Relaxed surfaces of AcBaSiNO3 (Pnma)

Miller indices refer to the conventional cell with roughly a = 7.5 Å, b = 5.7 Å, c = 10.1 Å. A slab's termination, or an adsorbate's site, needn't be the most stable one. Unless it was free, the lattice is the bulk crystal's, which may come from another functional.

A (101) slab with H added as an adsorbate (8 Ac, 8 Ba, 1 H, 8 N, 24 O and 8 Si atoms, net moment 1 μB), relaxed in RPBE with the first 40 atoms held:
57
Lattice="5.858 0 0 0 12.7445 0 0 0 27.3218" pbc="T T F"
Ba 4.394 5.441 6.811
O 0.046 0.168 6.912
O 2.883 0.168 6.912
N 1.465 5.937 7.01
Ba 4.394 10.842 7.453
Si 1.465 12.391 7.609
N 1.465 10.651 7.875
Ac 4.394 1.62 8.245
Si 1.465 4.855 8.342
Ac 1.465 8.056 8.284
O 0.058 3.902 8.488
O 2.871 3.902 8.488
O 4.394 7.056 8.853
O 1.465 0.447 9.129
O 1.465 5.781 9.777
O 4.394 12.177 9.808
O 3.033 8.99 10.084
O 5.754 8.99 10.084
Si 4.394 7.999 10.27
Ac 1.465 11.062 10.503
Ac 4.394 4.791 10.64
N 4.394 2.068 10.837
Ba 1.465 2.223 10.967
Si 4.394 0.39 11.185
N 4.394 7.177 11.772
Ba 1.465 7.256 11.958
O 3.033 12.667 12.078
O 5.754 12.667 12.078
O 0.104 4.586 12.744
O 2.825 4.586 12.744
Ba 4.394 9.998 12.863
N 1.465 10.077 13.049
Si 1.465 4.119 13.637
Ba 4.394 2.286 13.854
N 1.465 2.441 13.984
Ac 1.465 12.463 14.182
Ac 4.394 6.191 14.319
Si 1.465 9.255 14.552
O 0.104 8.263 14.738
O 2.825 8.263 14.738
O 1.464 5.06 15.026
O 4.392 11.434 15.088
O 4.392 4.039 15.703
O 1.465 10.296 15.882
O 2.992 0.631 16.312
O 5.795 0.63 16.309
Si 4.393 12.473 16.39
Ac 1.464 2.932 16.567
Ac 4.393 9.026 16.622
N 4.393 6.574 16.948
Si 4.393 4.835 17.218
Ba 1.463 6.412 17.647
N 4.396 11.416 17.803
O 2.989 4.319 17.942
O 5.796 4.319 17.941
Ba 1.465 11.646 17.989
H 4.391 11.886 18.716

A (101) slab (8 Ac, 8 Ba, 8 N, 24 O and 8 Si atoms), relaxed in RPBE with the first 40 atoms held:
56
Lattice="5.858 0 0 0 12.7445 0 0 0 27.3218" pbc="T T F"
Ba 4.394 5.441 6.811
O 0.046 0.168 6.912
O 2.883 0.168 6.912
N 1.465 5.937 7.01
Ba 4.394 10.842 7.453
Si 1.465 12.391 7.609
N 1.465 10.651 7.875
Ac 4.394 1.62 8.245
Si 1.465 4.855 8.342
Ac 1.465 8.056 8.284
O 0.058 3.902 8.488
O 2.871 3.902 8.488
O 4.394 7.056 8.853
O 1.465 0.447 9.129
O 1.465 5.781 9.777
O 4.394 12.177 9.808
O 3.033 8.99 10.084
O 5.754 8.99 10.084
Si 4.394 7.999 10.27
Ac 1.465 11.062 10.503
Ac 4.394 4.791 10.64
N 4.394 2.068 10.837
Ba 1.465 2.223 10.967
Si 4.394 0.39 11.185
N 4.394 7.177 11.772
Ba 1.465 7.256 11.958
O 3.033 12.667 12.078
O 5.754 12.667 12.078
O 0.104 4.586 12.744
O 2.825 4.586 12.744
Ba 4.394 9.998 12.863
N 1.465 10.077 13.049
Si 1.465 4.119 13.637
Ba 4.394 2.286 13.854
N 1.465 2.441 13.984
Ac 1.465 12.463 14.182
Ac 4.394 6.191 14.319
Si 1.465 9.255 14.552
O 0.104 8.263 14.738
O 2.825 8.263 14.738
O 1.464 5.069 15.024
O 4.393 11.51 14.99
O 4.393 4.064 15.697
O 1.464 10.199 15.967
O 2.985 0.613 16.324
O 5.801 0.613 16.323
Ac 4.393 9.192 16.53
Si 4.393 12.405 16.45
Ac 1.465 2.894 16.572
N 4.394 6.608 16.951
Si 4.393 4.866 17.216
Ba 1.465 6.413 17.387
N 4.395 11.315 17.775
O 2.975 4.348 17.915
O 5.812 4.348 17.914
Ba 1.463 11.819 17.995
